Relaxed surfaces of Sr2Ga (Pnma)

Miller indices refer to the conventional cell with roughly a = 7.9 Å, b = 5.5 Å, c = 10.3 Å. A slab's termination, or an adsorbate's site, needn't be the most stable one. Unless it was free, the lattice is the bulk crystal's, which may come from another functional.

A (100) slab (8 Ga and 16 Sr atoms, net moment 2.8 μB), relaxed in r2SCAN+rVV10 with the first 9 atoms held:
24
Lattice="5.4274 0 0 0 10.0664 0 0 0 29.8741" pbc="T T F"
Sr 1.357 5.793 12.927
Ga 1.357 8.993 13.607
Ga 4.071 3.96 13.752
Sr 4.071 0.76 14.432
Sr 4.071 6.852 15.442
Sr 1.357 3.214 15.788
Sr 1.357 9.306 16.798
Ga 1.357 6.107 17.478
Ga 4.071 1.073 17.623
Sr 4.071 6.542 7.707
Sr 1.357 2.943 8.069
Sr 1.357 9.218 9.042
Ga 1.357 5.943 9.513
Ga 4.071 1.06 9.569
Sr 4.071 4.189 10.609
Sr 4.071 8.279 11.552
Sr 1.357 1.724 11.877
Sr 4.071 4.231 18.079
Sr 4.071 7.939 19.138
Sr 1.357 1.752 19.656
Ga 1.357 8.728 20.716
Ga 4.071 3.251 21.039
Sr 1.357 5.442 21.088
Sr 4.071 0.144 22.095

A (100) slab (8 Ga and 16 Sr atoms), relaxed in r2SCAN+rVV10 with the first 10 atoms held:
24
Lattice="5.4274 0 0 0 10.0664 0 0 0 31.2305" pbc="T T F"
Sr 1.357 5.793 12.927
Ga 1.357 8.993 13.607
Ga 4.071 3.96 13.752
Sr 4.071 0.76 14.432
Sr 4.071 6.852 15.442
Sr 1.357 3.214 15.788
Sr 1.357 9.306 16.798
Ga 1.357 6.107 17.478
Ga 4.071 1.073 17.623
Sr 4.071 4.273 18.303
Sr 4.071 7.089 7.774
Sr 1.357 9.92 9.2
Ga 1.357 6.558 9.668
Sr 4.071 4.236 10.301
Ga 4.071 1.06 10.646
Sr 4.071 8.107 11.55
Sr 1.357 1.992 12.204
Sr 4.071 8.075 19.027
Sr 1.357 1.959 19.681
Ga 1.357 9.006 20.585
Sr 1.357 5.831 20.93
Ga 4.071 3.508 21.562
Sr 4.071 0.147 22.031
Sr 1.357 2.978 23.456

A (210) slab (16 Ga and 32 Sr atoms), relaxed in r2SCAN+rVV10:
48
Lattice="10.0664 0 0 0 13.3328 0 0 0 26.3125" pbc="T T F"
Sr 6.814 3.764 7.814
Sr 8.285 10.43 7.814
Sr 5.439 0.148 7.889
Sr 9.661 6.814 7.889
Ga 8.641 0.388 8.013
Ga 6.459 7.055 8.013
Sr 0.833 2.793 8.144
Sr 4.2 9.46 8.144
Ga 3.882 2.652 9.231
Sr 3.434 5.918 9.193
Ga 1.151 9.318 9.231
Sr 1.599 12.584 9.193
Ga 9.004 4.637 10.269
Ga 6.095 11.304 10.269
Sr 8.234 1.28 11.01
Sr 6.865 7.946 11.01
Sr 5.897 4.22 11.474
Sr 9.203 10.886 11.474
Sr 4.329 0.537 11.627
Sr 0.704 7.203 11.627
Sr 1.716 3.429 11.945
Sr 3.317 10.095 11.945
Ga 1.128 0.082 12.412
Ga 3.905 6.748 12.412
Ga 6.161 2.089 13.9
Ga 8.939 8.755 13.9
Sr 8.351 5.408 14.368
Sr 6.749 12.075 14.368
Sr 9.362 1.634 14.686
Sr 5.737 8.301 14.686
Sr 4.169 4.618 14.838
Sr 0.864 11.284 14.838
Sr 3.201 0.891 15.303
Sr 1.832 7.558 15.303
Ga 1.062 4.2 16.043
Ga 3.971 10.866 16.043
Sr 6.633 2.919 17.119
Ga 6.184 6.185 17.082
Sr 8.467 9.586 17.119
Ga 8.915 12.852 17.082
Sr 9.233 6.044 18.169
Sr 5.867 12.71 18.169
Ga 3.608 1.782 18.3
Ga 1.426 8.449 18.3
Sr 0.406 2.023 18.423
Sr 4.627 8.689 18.423
Sr 3.252 5.073 18.499
Sr 1.781 11.74 18.499

A (001) slab (8 Ga and 16 Sr atoms), relaxed in r2SCAN+rVV10:
24
Lattice="5.4274 0 0 0 7.7421 0 0 0 34.1376" pbc="T T F"
Sr 1.357 7.397 7.698
Sr 4.071 2.741 8.607
Ga 4.071 5.968 8.754
Ga 1.357 1.731 10.398
Sr 1.357 4.951 10.415
Sr 4.071 7.669 11.359
Sr 4.071 3.806 12.795
Ga 1.357 5.794 13.551
Sr 1.357 1.281 13.766
Sr 4.071 6.662 15.334
Ga 4.071 2.106 15.605
Sr 1.357 4.128 16.382
Sr 1.357 0.257 17.756
Ga 4.071 5.977 18.533
Sr 4.071 2.791 18.803
Sr 1.357 5.152 20.372
Ga 1.357 1.923 20.587
Sr 4.071 7.677 21.343
Sr 4.071 3.798 22.778
Sr 1.357 1.079 23.722
Ga 1.357 5.602 23.739
Ga 4.071 2.097 25.384
Sr 4.071 6.612 25.531
Sr 1.357 3.526 26.439

A (101) slab (8 Ga and 16 Sr atoms, net moment 0.8 μB), relaxed in r2SCAN+rVV10 with the first 9 atoms held:
24
Lattice="5.4274 0 0 0 12.6993 0 0 0 27.2112" pbc="T T F"
Ga 1.357 8.336 12.065
Sr 4.071 11.152 12.215
Sr 1.357 5.013 12.489
Sr 4.071 2.241 12.91
Ga 1.357 0.285 13.374
Sr 4.071 7.386 13.837
Sr 1.357 10.033 14.786
Ga 4.071 4.435 15.249
Sr 1.357 2.479 15.713
Sr 4.071 2.239 7.587
Sr 1.357 5.222 8.657
Sr 1.357 10.527 9.309
Ga 4.071 12.363 9.374
Ga 4.071 4.222 10.243
Sr 4.071 7.626 10.235
Sr 1.357 1.558 10.288
Sr 1.357 6.366 16.266
Sr 4.071 12.173 16.313
Ga 4.071 8.825 16.755
Ga 1.357 0.415 18.065
Ga 1.357 4.108 18.55
Sr 1.357 9.866 18.616
Sr 4.071 6.15 18.798
Sr 4.071 2.252 18.86

A (011) slab (12 Ga and 24 Sr atoms), relaxed in r2SCAN+rVV10:
36
Lattice="7.7421 0 0 0 11.4363 0 0 0 29.0696" pbc="T T F"
Sr 0.902 0.158 7.899
Sr 2.969 5.877 7.899
Sr 5.439 2.702 8.745
Sr 6.174 8.42 8.745
Ga 2.146 2.938 9.355
Ga 1.725 8.657 9.355
Ga 5.277 5.554 10.264
Ga 6.336 11.272 10.264
Sr 0.715 5.661 10.605
Sr 3.156 11.379 10.605
Sr 0.036 2.16 11.91
Sr 3.835 7.879 11.91
Sr 3.725 3.52 12.376
Sr 0.146 9.238 12.376
Sr 5.178 0.051 13.709
Sr 6.435 5.769 13.709
Ga 1.978 0.245 13.897
Ga 1.893 5.964 13.897
Ga 5.849 2.897 15.173
Ga 5.764 8.615 15.173
Sr 1.307 3.091 15.36
Sr 2.564 8.809 15.36
Sr 4.017 5.341 16.694
Sr 7.596 11.059 16.694
Sr 3.907 0.982 17.16
Sr 7.706 6.7 17.16
Sr 7.027 3.2 18.464
Sr 4.586 8.918 18.464
Ga 2.465 3.307 18.806
Ga 1.406 9.025 18.806
Ga 6.017 0.204 19.715
Ga 5.596 5.922 19.715
Sr 1.568 0.441 20.325
Sr 2.303 6.159 20.325
Sr 4.773 2.984 21.171
Sr 6.84 8.702 21.171

A (102) slab (12 Ga and 24 Sr atoms, net moment 1.1 μB), relaxed in r2SCAN+rVV10 with the first 12 atoms held:
36
Lattice="5.4274 0 0 0 18.4687 0 0 0 27.5767" pbc="T T F"
Sr 4.071 7.828 11.92
Sr 1.357 10.641 11.935
Sr 4.071 13.326 12.418
Sr 4.071 2.668 12.755
Sr 4.071 17.332 13.358
Ga 1.357 0.977 13.843
Ga 4.071 10.333 13.922
Ga 4.071 5.514 14.232
Ga 1.357 14.627 14.153
Sr 1.357 7.628 14.717
Sr 1.357 3.823 15.32
Sr 1.357 11.634 15.657
Sr 1.357 3.839 7.643
Sr 4.071 0.735 7.706
Sr 4.071 6.744 8.376
Sr 4.071 14.689 8.475
Sr 4.071 10.723 9.102
Ga 4.071 3.562 9.492
Ga 1.357 12.896 9.642
Ga 1.357 8.162 9.77
Ga 4.071 17.396 10.228
Sr 1.357 1.036 10.499
Sr 1.357 15.794 11.046
Sr 1.357 5.105 11.265
Sr 4.071 14.263 16.109
Sr 1.357 17.075 16.142
Sr 4.071 1.289 16.866
Sr 4.071 8.886 16.881
Ga 1.357 7.16 17.832
Sr 4.071 5.112 18.133
Ga 1.357 2.695 18.221
Ga 4.071 11.854 18.319
Ga 4.071 16.683 18.301
Sr 1.357 14.193 18.979
Sr 1.357 10.043 19.45
Sr 1.357 18.314 19.743

A (201) slab (12 Ga and 24 Sr atoms, net moment 1.2 μB), relaxed in r2SCAN+rVV10 with the first 12 atoms held:
36
Lattice="5.4274 0 0 0 21.5701 0 0 0 25.7555" pbc="T T F"
Sr 4.071 7.723 11.33
Sr 4.071 15.738 11.313
Sr 1.357 10.5 11.715
Ga 4.071 12.508 11.827
Ga 1.357 21.237 12.462
Sr 4.071 1.674 12.574
Sr 1.357 4.452 12.959
Sr 1.357 18.006 12.976
Ga 1.357 7.758 13.498
Sr 1.357 13.934 13.46
Sr 4.071 10.415 14.442
Ga 4.071 16.591 14.404
Sr 4.071 3.084 7.375
Sr 4.071 16.998 7.829
Sr 1.357 20.294 8.247
Sr 4.071 10.614 8.66
Ga 4.071 0.47 9.024
Sr 1.357 5.833 9.117
Ga 1.357 8.945 9.154
Sr 1.357 13.763 9.397
Ga 1.357 17.161 9.735
Sr 1.357 2.01 9.997
Ga 4.071 4.254 10.513
Sr 4.071 19.637 10.972
Sr 4.071 6.305 14.762
Sr 4.071 19.796 15.118
Sr 1.357 1.307 15.273
Ga 4.071 3.187 15.661
Ga 1.357 11.772 15.789
Sr 4.071 13.706 16.32
Sr 1.357 17.028 16.598
Sr 1.357 8.675 16.994
Ga 1.357 20.326 17.041
Sr 1.357 4.633 17.339
Ga 4.071 6.675 17.779
Sr 4.071 0.632 18.075

A (110) slab (12 Ga and 24 Sr atoms, net moment 2.9 μB), relaxed in r2SCAN+rVV10 with the first 14 atoms held:
36
Lattice="9.4549 0 0 0 10.0664 0 0 0 28.5336" pbc="T T F"
Sr 0.637 1.819 11.945
Sr 5.648 6.852 12.144
Sr 6.475 0.76 12.724
Ga 7.032 3.96 13.114
Ga 2.423 6.107 13.197
Sr 2.98 9.306 13.588
Sr 3.807 3.214 14.167
Sr 8.818 8.247 14.366
Sr 0.19 4.273 14.946
Ga 0.747 1.073 15.336
Ga 5.593 8.993 15.419
Sr 6.15 5.793 15.81
Sr 6.977 1.819 16.389
Sr 2.533 6.852 16.588
Sr 8.647 6.684 7.839
Sr 1.203 1.013 8.414
Sr 5.954 9.464 8.951
Ga 0.647 4.098 9.072
Ga 5.734 6.239 9.095
Sr 7.082 3.244 9.693
Sr 2.554 7.8 10.046
Sr 3.504 4.084 10.372
Ga 8.831 9.034 10.481
Ga 3.695 0.816 10.762
Sr 9.203 5.847 11.484
Sr 3.422 0.814 17.05
Ga 8.93 5.849 17.772
Ga 3.793 4 18.052
Sr 9.121 9.117 18.162
Sr 0.616 2.767 18.488
Sr 5.543 8.277 18.841
Ga 6.891 1.206 19.439
Ga 2.522 9.132 19.462
Sr 6.671 4.431 19.583
Sr 1.966 6.046 20.119
Sr 3.978 1.651 20.695

A (012) slab (12 Ga and 24 Sr atoms), relaxed in r2SCAN+rVV10 with the first 12 atoms held:
36
Lattice="7.7421 0 0 0 14.804 0 0 0 25.4485" pbc="T T F"
Sr 5.054 3.501 11.436
Sr 3.698 7.16 11.39
Ga 1.863 3.715 11.666
Ga 5.879 0.265 11.937
Sr 2.688 0.478 12.167
Sr 4.044 11.623 12.213
Sr 0.173 12.572 13.236
Sr 6.559 8.914 13.282
Ga 2.008 9.127 13.511
Ga 5.734 5.677 13.782
Sr 1.183 5.89 14.012
Sr 7.569 2.232 14.058
Sr 6.258 7.4 7.375
Sr 3.598 11.372 7.687
Sr 2.747 5.022 8.333
Ga 5.974 4.269 8.466
Ga 3.479 8.305 8.503
Sr 4.11 0.895 8.648
Sr 6.697 12.879 9.546
Sr 0.195 1.799 9.6
Ga 5.517 9.523 9.803
Ga 2.115 13.213 9.857
Sr 1.123 9.83 10.236
Sr 7.491 6.086 10.655
Sr 3.627 3.31 14.802
Sr 4.955 14.364 15.206
Ga 5.951 10.977 15.576
Ga 1.607 14.66 15.647
Sr 4.055 7.598 15.845
Sr 2.801 11.323 15.906
Sr 0.223 8.492 16.805
Ga 7.275 1.083 16.944
Ga 2.09 5.122 16.977
Sr 6.605 4.383 17.116
Sr 7.423 12.822 17.755
Sr 2.326 1.988 18.052

A (112) slab (16 Ga and 32 Sr atoms), relaxed in r2SCAN+rVV10 with the first 24 atoms held:
48
Lattice="9.4549 0 0 -3.2241 13.4288 0 0 0 27.3668" pbc="T T F"
Ga 0.638 8.186 11.031
Sr 2.925 0.923 11.179
Ga -2.532 11.82 11.276
Sr 3.698 10.564 11.572
Sr 5.594 3.718 11.721
Sr -0.244 5.027 11.838
Sr 3.251 6.739 12.197
Sr 6.868 8.048 12.314
Sr 8.764 1.202 12.463
Ga 2.314 13.375 12.759
Sr 0.081 10.843 12.857
Ga 2.369 3.58 13.004
Ga 6.978 5.244 14.363
Sr 6.041 11.411 14.51
Ga 3.808 8.879 14.607
Sr 0.583 7.623 14.903
Sr 2.478 0.777 15.052
Sr 6.095 2.086 15.17
Sr 0.136 3.797 15.528
Sr 3.752 5.106 15.646
Sr 2.424 11.689 15.795
Ga -0.801 10.433 16.091
Sr 6.421 7.901 16.188
Ga 8.708 0.639 16.335
Sr 5.887 3.802 7.678
Sr 0.466 0.26 8.166
Ga 3.71 1.283 8.195
Ga 4.125 11.249 8.356
Sr -0.809 6.405 8.544
Sr 3.105 8.027 8.47
Sr 0.726 11.208 8.943
Sr 6.661 9.581 8.962
Sr 2.299 4.016 9.249
Ga 8.549 3.083 9.422
Sr 6.481 0.539 9.603
Ga 5.568 6.419 9.671
Ga 3.778 2.406 17.696
Sr 2.865 8.285 17.764
Ga 0.797 5.741 17.945
Sr 7.048 4.809 18.118
Sr 5.396 11.045 18.424
Sr -0.539 12.672 18.405
Sr 0.7 2.42 18.823
Sr 6.242 0.797 18.897
Ga 1.997 11.004 19.011
Ga 5.637 7.541 19.172
Sr -0.575 8.564 19.201
Sr 3.459 5.023 19.689

A (100) slab (16 Ga and 32 Sr atoms), relaxed in r2SCAN+rVV10:
48
Lattice="5.4274 0 0 0 20.1328 0 0 0 31.2305" pbc="T T F"
Sr 4.071 6.802 7.781
Sr 1.357 3.249 8.044
Sr 1.357 19.427 8.56
Sr 1.357 9.811 9.256
Ga 4.071 1.294 9.417
Ga 1.357 6.281 9.584
Sr 4.071 14.658 10.235
Ga 1.357 16.757 10.303
Sr 4.071 4.286 10.641
Ga 4.071 11.293 10.578
Sr 4.071 8.206 11.542
Sr 4.071 18.462 11.467
Sr 1.357 1.671 11.707
Sr 1.357 12.248 12.115
Sr 1.357 5.793 12.895
Sr 1.357 15.917 13.298
Ga 1.357 9.071 13.57
Ga 4.071 14.001 13.649
Ga 1.357 19.095 13.604
Ga 4.071 4.049 13.823
Sr 4.071 10.819 14.344
Sr 4.071 0.817 14.439
Sr 4.071 6.919 15.343
Sr 4.071 16.934 15.549
Sr 1.357 3.199 15.682
Sr 1.357 13.214 15.887
Sr 1.357 19.316 16.791
Sr 1.357 9.314 16.886
Ga 1.357 16.084 17.408
Ga 4.071 1.038 17.626
Ga 1.357 6.131 17.582
Ga 4.071 11.062 17.661
Sr 4.071 4.216 17.933
Sr 4.071 14.34 18.336
Sr 4.071 7.884 19.116
Sr 4.071 18.462 19.524
Sr 1.357 11.927 19.688
Sr 1.357 1.67 19.764
Sr 1.357 15.847 20.589
Ga 1.357 8.84 20.652
Ga 4.071 3.376 20.927
Sr 1.357 5.474 20.996
Ga 4.071 13.852 21.647
Ga 1.357 18.839 21.814
Sr 4.071 10.321 21.975
Sr 4.071 0.706 22.67
Sr 4.071 16.884 23.187
Sr 1.357 13.331 23.45
